Relaxed structures from a DFT study of Ta(NtBu)(NEt2)3 adsorbed on β-Si3N4(0001) with 6.0 OH and 6.0 NH per nm²

They can include metastable forms and reference structures, such as a clean host or a free molecule. Learned potentials proposed many of the starting structures, and made any amorphous part.

A slab (C16H75N64O9Si45Ta), relaxed in r2SCAN+rVV10 with the first 60 atoms held:
210
Lattice="13.1581 0 0 -6.5791 11.3953 0 0 0 32" pbc="T T F"
H 10.907 0.976 5
H 6.859 1.361 5
H 1.971 1.461 5
H 4.328 4.775 5
H 0.28 5.159 5
H 8.55 5.26 5
H -2.251 8.573 5
H 6.859 8.957 5
H 1.971 9.058 5
H 4.546 1.866 5.36
H -0.657 2.727 5.36
H 9.268 3.005 5.359
H -2.033 5.664 5.36
H 5.922 6.525 5.36
H 2.689 6.803 5.359
H 4.546 9.463 5.36
H -0.657 10.323 5.36
H -3.89 10.602 5.359
N 8.772 0 6.197
Si 10.487 0.212 6.197
Si 7.731 1.379 6.197
Si 1.52 2.207 6.197
N -0.203 2.392 6.197
N 4.609 2.426 6.197
N 8.752 2.779 6.197
N 2.193 3.798 6.197
Si 3.908 4.011 6.197
Si 1.152 5.177 6.197
Si 8.099 6.006 6.197
N -1.97 6.225 6.197
N 6.376 6.191 6.197
N 2.173 6.577 6.197
N -4.386 7.597 6.197
Si -2.672 7.809 6.197
Si 7.731 8.975 6.197
Si 1.52 9.804 6.197
N -0.203 9.989 6.197
N 4.609 10.023 6.197
N -4.406 10.375 6.197
N 4.386 0 7.649
N 10.985 1.02 7.649
N 1.97 1.372 7.649
N 6.782 1.406 7.649
Si 5.059 1.591 7.649
Si -1.152 2.42 7.649
Si 9.251 3.586 7.649
N -2.193 3.799 7.649
N 4.406 4.818 7.649
N 0.203 5.205 7.649
N 8.549 5.171 7.649
Si -1.52 5.389 7.649
Si 5.427 6.218 7.649
Si 2.672 7.384 7.649
N 4.386 7.597 7.649
N -2.173 8.617 7.649
N 1.97 8.969 7.649
N 6.782 9.003 7.649
Si 5.059 9.188 7.649
Si -1.152 10.017 7.649
Si -3.908 11.183 7.649
N 8.773 0.001 9.127
Si 10.495 0.198 9.098
Si 7.739 1.392 9.097
Si 1.512 2.211 9.108
N -0.218 2.399 9.101
N 4.618 2.415 9.096
N 8.769 2.79 9.101
N 2.195 3.805 9.115
Si 3.913 3.998 9.097
Si 1.16 5.188 9.095
Si 8.085 6.006 9.098
N -1.968 6.207 9.099
N 6.359 6.189 9.099
N 2.182 6.592 9.1
N -4.384 7.593 9.121
Si -2.666 7.798 9.103
Si 7.737 8.982 9.097
Si 1.501 9.806 9.098
N -0.223 9.992 9.102
N 4.611 10.003 9.099
N -4.395 10.382 9.099
N 6.799 1.436 10.549
N 0.216 5.232 10.546
N 6.788 8.968 10.539
N 4.383 0.006 10.638
N 11.004 0.991 10.55
N 1.962 1.397 10.552
Si 5.071 1.586 10.557
Si -1.145 2.402 10.571
Si 9.253 3.603 10.562
N 4.421 4.79 10.55
N 8.522 5.171 10.553
Si -1.506 5.388 10.56
Si 5.414 6.202 10.56
Si 2.659 7.402 10.562
N -2.169 8.595 10.559
N 1.936 8.973 10.554
Si 5.08 9.169 10.553
Si -1.178 10.01 10.562
Si -3.928 11.208 10.564
N -2.185 3.794 10.669
N 4.377 7.589 10.662
N -4.457 10.353 11.934
Si 10.473 0.21 12.006
Si 7.733 1.361 12.009
N -0.155 2.409 11.992
N 4.565 2.429 11.979
N 8.77 2.73 11.972
Si 3.887 4.01 12.01
Si 1.155 5.152 12.003
Si 8.116 6.022 12.016
N -2.029 6.243 11.963
N 6.408 6.218 11.975
N 2.175 6.538 11.977
Si -2.694 7.838 12.036
Si 7.732 8.976 12.012
Si 1.525 9.815 12.017
N -0.176 10.027 11.97
N 4.561 10.024 11.963
Si 1.571 2.171 12.082
N 2.192 3.805 12.141
N 8.766 7.605 12.161
N 2.194 11.394 12.161
H 3.992 1.812 12.571
H 9.553 2.618 12.616
H -0.442 3.17 12.609
H -2.509 5.62 12.613
H 2.965 6.421 12.611
H 6.116 6.96 12.613
H 4.078 9.4 12.61
H -0.484 10.751 12.619
H -4.424 10.991 12.739
H 11.871 1.438 13.104
H 5.957 1.926 13.122
H 8.46 4.22 13.196
H 5.288 5.219 13.17
H -0.602 5.753 13.15
H 1.875 8.014 13.19
H -1.271 8.978 13.217
H 5.996 9.569 13.182
O 10.976 1.079 13.295
O 2.136 1.343 13.306
O 6.73 1.347 13.298
O 4.382 4.881 13.308
O 0.145 5.139 13.296
O 8.628 5.172 13.317
O 2.035 8.967 13.32
O 6.74 8.954 13.318
O -2.164 8.623 13.364
H 2.667 0.916 14.716
H -3.988 9.966 14.731
H -1.95 11.135 14.733
H -1.724 3.347 14.762
H 2.71 4.885 15.047
H 0.38 2.121 15.072
H 4.842 2.249 15.198
H -5.465 10.812 15.184
H 1.265 3.957 15.285
H 12.212 1.048 15.379
C -4.461 10.551 15.526
N 2.878 0.441 15.649
C 4.345 0.201 15.686
H 0.692 6.258 15.673
H 6.188 1.294 15.819
C -0.447 1.935 15.781
C -1.408 3.116 15.78
C 2.002 4.563 15.818
C 5.119 1.479 15.922
H 5.261 4.423 16.049
H 4.355 5.929 16.127
H -0.938 4.006 16.201
H 10.851 2.89 16.355
C 1.305 5.769 16.432
H -2.026 10.873 16.477
H 8.034 8.84 16.608
C 4.775 5.122 16.73
N 2.7 3.714 16.792
H 2.018 6.503 16.81
C -4.526 9.733 16.799
H 10.859 0.159 16.87
H 4.93 1.874 16.925
N 0.13 1.619 17.093
Ta 2.069 1.867 17.093
H -3.539 9.402 17.123
H 0.658 5.467 17.26
H 5.534 5.555 17.384
H 5.617 10.535 17.417
C 3.715 4.425 17.575
H -4.988 10.293 17.615
C 4.953 11.353 17.705
C 12.334 1.189 18.109
H 4.191 3.697 18.231
H 3.229 5.161 18.229
H 11.647 2.012 18.346
H 4.343 11.018 18.546
N 2.659 1.364 18.682
H -0.252 0.981 19.013
H 5.127 0.463 19.14
H -2.577 10.491 19.182
C -2.235 11.373 19.725
C 3.176 0.945 19.955
H 4.499 2.646 20.223
H -4.897 10.784 20.177
C 2.067 0.239 20.743
C 3.665 2.169 20.739
H -1.808 11.051 20.677
H 2.86 2.899 20.84
H 1.244 0.93 20.936
H 4 1.876 21.736
H -4.133 11.272 21.701

A slab (C16H75N64O9Si45Ta), relaxed in r2SCAN+rVV10 with the first 60 atoms held:
210
Lattice="13.1581 0 0 -6.5791 11.3953 0 0 0 32" pbc="T T F"
H 10.907 0.976 5
H 6.859 1.361 5
H 1.971 1.461 5
H 4.328 4.775 5
H 0.28 5.159 5
H 8.55 5.26 5
H -2.251 8.573 5
H 6.859 8.957 5
H 1.971 9.058 5
H 4.546 1.866 5.36
H -0.657 2.727 5.36
H 9.268 3.005 5.359
H -2.033 5.664 5.36
H 5.922 6.525 5.36
H 2.689 6.803 5.359
H 4.546 9.463 5.36
H -0.657 10.323 5.36
H -3.89 10.602 5.359
N 8.772 0 6.197
Si 10.487 0.212 6.197
Si 7.731 1.379 6.197
Si 1.52 2.207 6.197
N -0.203 2.392 6.197
N 4.609 2.426 6.197
N 8.752 2.779 6.197
N 2.193 3.798 6.197
Si 3.908 4.011 6.197
Si 1.152 5.177 6.197
Si 8.099 6.006 6.197
N -1.97 6.225 6.197
N 6.376 6.191 6.197
N 2.173 6.577 6.197
N -4.386 7.597 6.197
Si -2.672 7.809 6.197
Si 7.731 8.975 6.197
Si 1.52 9.804 6.197
N -0.203 9.989 6.197
N 4.609 10.023 6.197
N -4.406 10.375 6.197
N 4.386 0 7.649
N 10.985 1.02 7.649
N 1.97 1.372 7.649
N 6.782 1.406 7.649
Si 5.059 1.591 7.649
Si -1.152 2.42 7.649
Si 9.251 3.586 7.649
N -2.193 3.799 7.649
N 4.406 4.818 7.649
N 0.203 5.205 7.649
N 8.549 5.171 7.649
Si -1.52 5.389 7.649
Si 5.427 6.218 7.649
Si 2.672 7.384 7.649
N 4.386 7.597 7.649
N -2.173 8.617 7.649
N 1.97 8.969 7.649
N 6.782 9.003 7.649
Si 5.059 9.188 7.649
Si -1.152 10.017 7.649
Si -3.908 11.183 7.649
Si 10.493 0.198 9.095
Si 7.738 1.384 9.105
Si 1.504 2.208 9.102
N -0.222 2.401 9.1
N 4.618 2.415 9.101
N 8.762 2.789 9.104
N 2.189 3.797 9.118
Si 3.909 4 9.095
Si 1.158 5.188 9.098
Si 8.083 6.007 9.097
N -1.972 6.206 9.099
N 6.358 6.197 9.1
N 2.182 6.589 9.097
N -4.386 7.597 9.123
Si -2.666 7.797 9.098
Si 7.743 8.992 9.098
Si 1.505 9.806 9.094
N -0.219 9.993 9.097
N 4.617 10.006 9.1
N -4.39 10.391 9.104
N 2.197 11.392 9.116
N 11.001 0.994 10.545
N 4.381 4.823 10.535
N 0.21 5.228 10.546
N 8.517 5.172 10.549
N -2.16 8.596 10.548
N 1.946 8.97 10.541
N 1.94 1.378 10.555
N 6.807 1.402 10.559
Si 5.087 1.602 10.571
Si -1.163 2.409 10.563
Si 9.231 3.596 10.573
Si -1.511 5.384 10.562
Si 5.41 6.204 10.56
Si 2.666 7.4 10.558
N 6.804 9.029 10.551
Si 5.084 9.184 10.56
Si -1.162 10.01 10.561
Si -3.904 11.211 10.568
N 4.394 0.008 10.659
N 10.955 3.795 10.672
N 4.387 7.601 10.664
N 4.587 2.503 11.925
Si 10.477 0.215 12.003
Si 7.709 1.344 12.046
Si 1.547 2.217 12.03
N -0.167 2.423 11.971
N 8.742 2.73 11.997
Si 3.874 4.034 12.002
Si 1.137 5.163 12.015
Si 8.117 6.027 12.007
N -2.018 6.244 11.967
N 6.411 6.219 11.97
N 2.167 6.538 11.969
Si -2.686 7.826 12.015
Si 7.736 8.968 12.018
Si 1.54 9.812 12.004
N -0.164 10.013 11.969
N 4.579 10.035 11.972
N -4.394 10.339 11.974
N 2.177 3.808 12.144
N -4.385 7.606 12.146
N 2.209 11.387 12.135
H 9.538 2.615 12.626
H -0.465 3.151 12.62
H -2.5 5.626 12.621
H 2.948 6.417 12.616
H 6.109 6.944 12.621
H 4.088 9.41 12.611
H -3.627 10.257 12.641
H -0.452 10.75 12.616
H 4.67 1.979 12.789
H 11.858 1.427 13.178
H 8.491 4.237 13.176
H 5.215 5.246 13.232
H -0.583 5.765 13.218
H 1.889 8.001 13.165
H -1.307 9.021 13.211
H 6.016 9.557 13.226
H 1.85 0.443 13.266
O 10.951 1.09 13.303
O 6.683 1.221 13.283
O 4.296 4.937 13.3
O 0.151 5.135 13.318
O 8.672 5.189 13.295
O -2.215 8.688 13.319
O 6.752 8.928 13.322
O 2.062 8.952 13.294
O 2.013 1.394 13.356
H 6.266 3.672 14.158
H 6.781 1.559 14.272
H 4.573 2.161 14.894
H 4.13 10.056 14.92
H 8.846 0.235 15.137
H 7.753 3.825 15.088
C 6.684 3.623 15.173
H 10.202 3.718 15.23
H -1.166 11.187 15.229
H 9.952 1.994 15.38
H -0.825 2.405 15.471
H 1.715 10.02 15.458
H 6.308 5.689 15.634
N 6.532 2.236 15.658
C 5.114 1.86 15.803
C 10.277 2.88 15.941
C 3.796 10.339 15.919
C 2.349 10.811 15.868
C 4.947 0.37 16.031
C 6.056 4.705 16.038
H 3.888 0.108 16.073
H 4.969 4.626 16.064
C -1.423 2.686 16.34
H 4.454 11.127 16.289
H -2.6 5.595 16.466
H 4.651 2.411 16.63
H 8.806 5.729 16.631
H 3.907 9.465 16.563
H -0.993 3.601 16.75
H 5.408 0.065 16.975
H 1.375 8.461 17.004
H 11.826 1.898 17.091
N 9.359 3.088 17.06
H 6.437 4.652 17.062
Ta 7.876 1.781 17.189
C 9.733 5.552 17.18
N 1.815 11.271 17.151
H -0.082 9.323 17.509
C 0.924 9.03 17.819
C 9.684 4.22 17.922
H -3.285 6.369 17.89
C 1.754 10.253 18.195
H 10.643 4.05 18.43
H 2.768 9.93 18.469
N 7.07 2.049 18.742
H 8.92 4.258 18.7
H 0.837 8.361 18.677
H 5.013 3.74 19.069
H 1.329 10.729 19.079
H 4.541 1.272 19.189
H 6.454 4.413 19.846
C 6.32 2.25 19.948
C 5.683 3.645 19.926
H 5.658 0.186 20.029
C 5.22 1.186 20.04
H 5.109 3.824 20.838
H 4.642 1.302 20.96
H 8.058 2.876 21.082
H 7.726 1.141 21.17
C 7.264 2.13 21.151
H 6.722 2.282 22.087

A slab (C16H75N64O9Si45Ta), relaxed in r2SCAN+rVV10 with the first 60 atoms held:
210
Lattice="13.1581 0 0 -6.5791 11.3953 0 0 0 32" pbc="T T F"
H 10.907 0.976 5
H 6.859 1.361 5
H 1.971 1.461 5
H 4.328 4.775 5
H 0.28 5.159 5
H 8.55 5.26 5
H -2.251 8.573 5
H 6.859 8.957 5
H 1.971 9.058 5
H 4.546 1.866 5.36
H -0.657 2.727 5.36
H 9.268 3.005 5.359
H -2.033 5.664 5.36
H 5.922 6.525 5.36
H 2.689 6.803 5.359
H 4.546 9.463 5.36
H -0.657 10.323 5.36
H -3.89 10.602 5.359
N 8.772 0 6.197
Si 10.487 0.212 6.197
Si 7.731 1.379 6.197
Si 1.52 2.207 6.197
N -0.203 2.392 6.197
N 4.609 2.426 6.197
N 8.752 2.779 6.197
N 2.193 3.798 6.197
Si 3.908 4.011 6.197
Si 1.152 5.177 6.197
Si 8.099 6.006 6.197
N -1.97 6.225 6.197
N 6.376 6.191 6.197
N 2.173 6.577 6.197
N -4.386 7.597 6.197
Si -2.672 7.809 6.197
Si 7.731 8.975 6.197
Si 1.52 9.804 6.197
N -0.203 9.989 6.197
N 4.609 10.023 6.197
N -4.406 10.375 6.197
N 4.386 0 7.649
N 10.985 1.02 7.649
N 1.97 1.372 7.649
N 6.782 1.406 7.649
Si 5.059 1.591 7.649
Si -1.152 2.42 7.649
Si 9.251 3.586 7.649
N -2.193 3.799 7.649
N 4.406 4.818 7.649
N 0.203 5.205 7.649
N 8.549 5.171 7.649
Si -1.52 5.389 7.649
Si 5.427 6.218 7.649
Si 2.672 7.384 7.649
N 4.386 7.597 7.649
N -2.173 8.617 7.649
N 1.97 8.969 7.649
N 6.782 9.003 7.649
Si 5.059 9.188 7.649
Si -1.152 10.017 7.649
Si -3.908 11.183 7.649
N 8.772 0.001 9.127
Si 10.495 0.199 9.101
Si 7.739 1.392 9.097
Si 1.511 2.21 9.108
N -0.218 2.398 9.1
N 4.619 2.415 9.096
N 8.769 2.79 9.1
N 2.195 3.805 9.116
Si 3.913 3.998 9.097
Si 1.161 5.189 9.094
Si 8.084 6.006 9.098
N -1.968 6.208 9.097
N 6.358 6.189 9.1
N 2.183 6.592 9.099
N -4.384 7.593 9.12
Si -2.666 7.798 9.102
Si 7.738 8.982 9.097
Si 1.502 9.807 9.098
N -0.222 9.992 9.102
N 4.612 10.004 9.1
N -4.394 10.381 9.099
N 0.216 5.233 10.543
N 6.789 8.967 10.539
N 4.384 0.005 10.638
N 11.002 0.991 10.555
N 1.961 1.396 10.551
N 6.8 1.438 10.551
Si 5.072 1.585 10.556
Si -1.147 2.401 10.571
Si 9.253 3.603 10.561
N 4.42 4.79 10.553
N 8.519 5.17 10.553
Si -1.506 5.385 10.556
Si 5.414 6.203 10.561
Si 2.66 7.404 10.56
N -2.168 8.594 10.559
N 1.938 8.975 10.554
Si 5.081 9.172 10.556
Si -1.177 10.01 10.562
Si -3.928 11.208 10.565
N -2.186 3.793 10.663
N 4.378 7.59 10.663
N -4.453 10.351 11.936
Si 10.48 0.215 12.019
Si 7.738 1.363 12.011
N -0.157 2.414 11.987
N 4.561 2.425 11.98
N 8.775 2.732 11.973
Si 3.884 4.008 12.011
Si 1.152 5.153 12.001
Si 8.115 6.021 12.015
N -2.032 6.237 11.958
N 6.405 6.216 11.979
N 2.176 6.537 11.973
Si -2.692 7.832 12.033
Si 7.735 8.975 12.01
Si 1.53 9.818 12.018
N -0.173 10.028 11.969
N 4.565 10.028 11.966
Si 1.563 2.169 12.081
N 2.189 3.805 12.147
N 8.777 0.002 12.166
N 8.767 7.602 12.157
H 3.98 1.806 12.562
H 9.559 2.621 12.617
H -0.457 3.155 12.62
H -2.51 5.613 12.608
H 2.967 6.423 12.606
H 6.117 6.962 12.612
H 4.094 9.403 12.62
H -0.482 10.75 12.62
H -4.444 11.004 12.733
H 5.949 1.933 13.085
H -0.608 5.771 13.132
H 11.873 1.425 13.164
H 8.466 4.219 13.194
H 5.284 5.213 13.172
H 1.868 8.016 13.194
H -1.257 8.953 13.216
H 6.017 9.575 13.209
O 10.971 1.077 13.318
O 2.127 1.331 13.294
O 6.725 1.365 13.293
O 4.382 4.867 13.319
O 0.138 5.158 13.29
O 8.626 5.172 13.317
O 6.75 8.944 13.319
O 2.032 8.969 13.322
O -2.153 8.603 13.363
H -2.298 11.017 14.066
H 2.57 0.891 14.717
H 1.159 3.687 14.845
H 4.885 1.073 14.879
H -4.216 9.923 14.851
C 4.398 0.11 15.04
H 2.526 5.81 15.01
H 0.382 0.064 15.052
H 2.825 3.424 15.193
H 6.731 2.736 15.401
H 6.895 4.497 15.351
N 3.026 0.398 15.552
C 1.9 3.847 15.63
H -0.864 3.937 15.639
H -0.323 10.594 15.569
C -4.362 10.554 15.734
H 4.59 4.034 15.826
C 2.094 5.332 15.889
C -5.828 10.893 15.91
H -0.919 2.21 16.023
C 6.679 3.647 16.001
H -1.729 9.635 16.036
H 6.746 9.976 15.987
C -1.339 10.651 15.963
H 1.14 5.817 16.098
C -0.908 3.213 16.455
C 5.301 3.823 16.627
H -3.98 10.012 16.599
H 2.764 5.495 16.736
H 0.588 0.09 16.814
N 1.549 3.069 16.822
H 7.471 3.606 16.751
H -1.851 3.368 16.983
H -1.284 11.083 16.966
Ta 3.025 1.851 17.167
H 5.303 4.711 17.272
N 4.829 2.654 17.387
C 0.259 3.378 17.422
H 0.269 4.404 17.813
H 6.712 1.951 18.003
H 0.137 2.713 18.278
C 5.753 2.242 18.449
N 2.652 0.944 18.64
H -5.218 9.991 18.797
H 5.342 1.347 18.915
H 6.494 4.182 19.12
H -3.489 9.739 19.093
C 5.981 3.304 19.516
C -4.413 10.137 19.518
H 0.209 0.648 19.698
C 2.33 0.23 19.845
H 5.028 3.627 19.94
H 6.595 2.898 20.322
C 1.019 0.78 20.418
H -4.65 9.57 20.422
H -2.192 11.376 20.492
H 1.119 1.845 20.635
C 3.457 0.412 20.868
H 3.622 1.472 21.067
H 0.751 0.259 21.34
H -3.373 11.31 21.808

A slab (C16H75N64O9Si45Ta), relaxed in r2SCAN+rVV10 with the first 60 atoms held:
210
Lattice="13.1581 0 0 -6.5791 11.3953 0 0 0 32" pbc="T T F"
H 10.907 0.976 5
H 6.859 1.361 5
H 1.971 1.461 5
H 4.328 4.775 5
H 0.28 5.159 5
H 8.55 5.26 5
H -2.251 8.573 5
H 6.859 8.957 5
H 1.971 9.058 5
H 4.546 1.866 5.36
H -0.657 2.727 5.36
H 9.268 3.005 5.359
H -2.033 5.664 5.36
H 5.922 6.525 5.36
H 2.689 6.803 5.359
H 4.546 9.463 5.36
H -0.657 10.323 5.36
H -3.89 10.602 5.359
N 8.772 0 6.197
Si 10.487 0.212 6.197
Si 7.731 1.379 6.197
Si 1.52 2.207 6.197
N -0.203 2.392 6.197
N 4.609 2.426 6.197
N 8.752 2.779 6.197
N 2.193 3.798 6.197
Si 3.908 4.011 6.197
Si 1.152 5.177 6.197
Si 8.099 6.006 6.197
N -1.97 6.225 6.197
N 6.376 6.191 6.197
N 2.173 6.577 6.197
N -4.386 7.597 6.197
Si -2.672 7.809 6.197
Si 7.731 8.975 6.197
Si 1.52 9.804 6.197
N -0.203 9.989 6.197
N 4.609 10.023 6.197
N -4.406 10.375 6.197
N 4.386 0 7.649
N 10.985 1.02 7.649
N 1.97 1.372 7.649
N 6.782 1.406 7.649
Si 5.059 1.591 7.649
Si -1.152 2.42 7.649
Si 9.251 3.586 7.649
N -2.193 3.799 7.649
N 4.406 4.818 7.649
N 0.203 5.205 7.649
N 8.549 5.171 7.649
Si -1.52 5.389 7.649
Si 5.427 6.218 7.649
Si 2.672 7.384 7.649
N 4.386 7.597 7.649
N -2.173 8.617 7.649
N 1.97 8.969 7.649
N 6.782 9.003 7.649
Si 5.059 9.188 7.649
Si -1.152 10.017 7.649
Si -3.908 11.183 7.649
Si 10.493 0.199 9.095
Si 7.738 1.383 9.108
Si 1.508 2.208 9.103
N -0.219 2.399 9.098
N 4.609 2.413 9.099
N 8.765 2.787 9.1
N 2.189 3.799 9.121
Si 3.91 4.001 9.098
Si 1.159 5.189 9.098
Si 8.082 6.006 9.098
N -1.968 6.204 9.101
N 6.357 6.198 9.1
N 2.181 6.592 9.099
N -4.386 7.596 9.127
Si -2.664 7.795 9.097
Si 7.742 8.991 9.098
Si 1.506 9.805 9.097
N -0.218 9.986 9.096
N 4.618 10.008 9.1
N -4.394 10.39 9.102
N 2.198 11.39 9.115
N 11.003 0.995 10.544
N 4.373 4.829 10.541
N -2.156 8.587 10.55
N 4.393 -0.001 10.638
N 1.949 1.379 10.559
N 6.808 1.4 10.552
Si 5.092 1.595 10.565
Si -1.16 2.409 10.56
Si 9.232 3.59 10.571
N 0.218 5.229 10.553
N 8.515 5.169 10.55
Si -1.505 5.379 10.562
Si 5.401 6.208 10.554
Si 2.665 7.403 10.56
N 1.938 8.97 10.551
N 6.803 9.029 10.554
Si 5.082 9.189 10.561
Si -1.162 10.008 10.557
Si -3.9 11.209 10.562
N 10.957 3.794 10.669
N 4.384 7.608 10.662
N 4.615 2.48 11.934
Si 10.465 0.223 12.001
Si 1.557 2.212 12.037
N -0.157 2.434 11.963
N 8.744 2.728 11.991
Si 3.908 4.007 12.015
Si 1.158 5.154 12.016
Si 8.103 6.018 12.008
N -2.021 6.234 11.973
N 6.401 6.231 11.964
N 2.182 6.536 11.976
Si -2.688 7.816 12.011
Si 7.738 8.964 12.018
Si 1.53 9.822 12.01
N -0.178 10.026 11.979
N 4.576 10.041 11.976
N -4.386 10.332 11.97
Si 7.675 1.352 12.08
N 2.201 11.392 12.141
N 2.203 3.8 12.161
N 8.77 7.596 12.162
H 9.546 2.596 12.608
H -0.455 3.164 12.611
H -2.509 5.611 12.616
H 2.97 6.417 12.613
H 6.1 6.959 12.612
H 4.078 9.415 12.61
H -3.607 10.238 12.62
H -0.427 10.831 12.569
H 5.139 2.127 12.745
H 11.866 1.45 13.136
H 8.464 4.193 13.107
H -1.311 9.071 13.124
H 1.834 0.411 13.222
H 5.291 5.207 13.191
H -0.576 5.757 13.195
H 1.877 8.006 13.171
H 6.003 9.563 13.189
O 10.963 1.107 13.289
O 6.676 1.274 13.302
O 4.385 4.872 13.323
O 0.165 5.136 13.317
O 8.603 5.148 13.297
O -2.198 8.692 13.299
O 6.748 8.948 13.32
O 2.034 8.959 13.311
O 1.974 1.363 13.365
H 6.14 0.976 14.727
H 10.392 3.648 14.708
H 4.105 2.153 14.832
H -2.399 11.204 14.768
H 3.038 10.372 15.034
H 8.313 2.392 15.065
H 5.574 3.039 15.222
H -0.298 9.802 15.18
H 9.488 0.69 15.266
H 8.031 4.066 15.42
H 11.792 0.108 15.633
C 4.881 2.283 15.595
N 5.648 0.999 15.678
C 10.075 3.455 15.734
C -1.844 11.221 15.713
C 8.577 3.19 15.783
H -1.775 9.08 15.818
C 3.1 11.151 15.802
C -1.093 9.923 15.919
H 10.64 2.602 16.11
H 1.413 8.359 16.074
H 3.171 8.425 16.129
H 10.337 4.335 16.323
C 4.5 11.198 16.4
H -2.568 11.373 16.517
H 3.715 3.66 16.731
C 2.269 8.451 16.743
H 4.814 10.224 16.779
N 2.034 10.945 16.789
C 4.258 2.729 16.901
H -0.641 9.883 16.915
H 8.022 5.639 16.979
Ta 7.314 1.003 17.095
N 8.067 2.808 17.106
H 11.126 0.519 17.224
H 3.547 1.997 17.288
H 2.291 7.58 17.401
H 6.498 4.994 17.601
C 2.182 9.722 17.58
H 5.016 2.904 17.668
C 7.556 5.139 17.83
C 8.228 3.81 18.153
H 3.072 9.799 18.218
H 9.295 3.977 18.348
H 1.325 9.659 18.252
N 6.637 0.726 18.701
H 7.634 5.81 18.688
H 7.801 3.388 19.064
H -2.135 10.704 19.27
H -0.711 9.707 19.604
H 4.451 1.771 19.877
C 6.146 0.425 20.017
C -1.298 10.556 19.956
C 5.308 1.601 20.529
H 5.908 2.513 20.553
H 1.375 10.764 20.582
C 7.343 0.195 20.948
H -1.698 10.314 20.943
H 7.967 1.09 20.986
H 4.942 1.401 21.539
H 0.426 11.356 21.96

The free adsorbate (C16H39N4Ta), relaxed in r2SCAN+rVV10:
60
C16H39N4Ta
Ta 0.013 0.001 -0.156
C 2.491 -0.659 2.886
C 1.148 0.081 2.846
C 0.147 -0.613 3.779
C 1.343 1.532 3.303
N 0.637 0.059 1.506
H 2.361 -1.69 2.551
H 2.902 -0.669 3.898
H 3.209 -0.172 2.223
H 0.504 -0.601 4.812
H 0 -1.65 3.474
H -0.818 -0.106 3.737
H 0.396 2.072 3.261
H 2.058 2.045 2.658
H 1.718 1.568 4.329
C -1.07 -4.132 -0.154
C -1.182 -2.784 0.55
N -1.105 -1.639 -0.35
C -2.108 -1.615 -1.408
C -3.546 -1.572 -0.904
H -0.164 -4.176 -0.761
H -1.923 -4.327 -0.806
H -1.03 -4.936 0.582
H -0.369 -2.682 1.27
H -2.115 -2.758 1.132
H -1.976 -2.47 -2.087
H -1.933 -0.725 -2.027
H -3.809 -2.486 -0.369
H -4.242 -1.465 -1.738
H -3.682 -0.728 -0.225
C -2.812 2.166 -2.173
C -1.334 2.066 -1.807
N -1.083 1.648 -0.431
C -1.452 2.628 0.584
C -0.49 3.809 0.667
H -2.925 2.409 -3.232
H -3.314 2.947 -1.602
H -3.325 1.224 -1.976
H -0.838 3.023 -2.019
H -0.85 1.343 -2.479
H -2.471 2.993 0.405
H -1.473 2.115 1.547
H -0.452 4.37 -0.268
H -0.797 4.501 1.455
H 0.516 3.452 0.892
C 3.033 1.678 -0.518
C 2.922 0.372 -1.286
N 1.537 -0.049 -1.461
C 1.311 -0.786 -2.699
C 1.998 -2.147 -2.744
H 4.078 1.969 -0.396
H 2.587 1.574 0.472
H 2.505 2.477 -1.043
H 3.514 -0.403 -0.777
H 3.375 0.5 -2.28
H 0.233 -0.936 -2.836
H 1.644 -0.175 -3.553
H 1.772 -2.667 -3.678
H 3.081 -2.043 -2.67
H 1.656 -2.763 -1.91
